Relaxed surfaces of Mg2BeB5 (R-3m)

Miller indices refer to the conventional cell with roughly a = 3.0 Å, c = 52.7 Å. A slab's termination, or an adsorbate's site, needn't be the most stable one. Unless it was free, the lattice is the bulk crystal's, which may come from another functional.

A (0001) slab (10 B, 2 Be and 4 Mg atoms), relaxed in r2SCAN with the first 6 atoms held:
16
Lattice="3.0655 0 0 -1.5327 2.6548 0 0 0 29.9657" pbc="T T F"
Mg 1.533 0.885 12.469
B 0 0 14.126
B 0 1.77 14.131
Mg 1.533 0.885 15.896
B 0 0 17.635
B 0 1.77 17.64
B 0 0 7.242
B 1.533 0.885 7.373
Be 0 1.77 8.042
Be 1.533 0.885 9.56
B 0 1.77 10.472
B 0 0 10.608
Mg 1.533 0.885 19.375
B 0 0 21.149
B 0 1.77 21.146
Mg 1.533 0.885 22.849
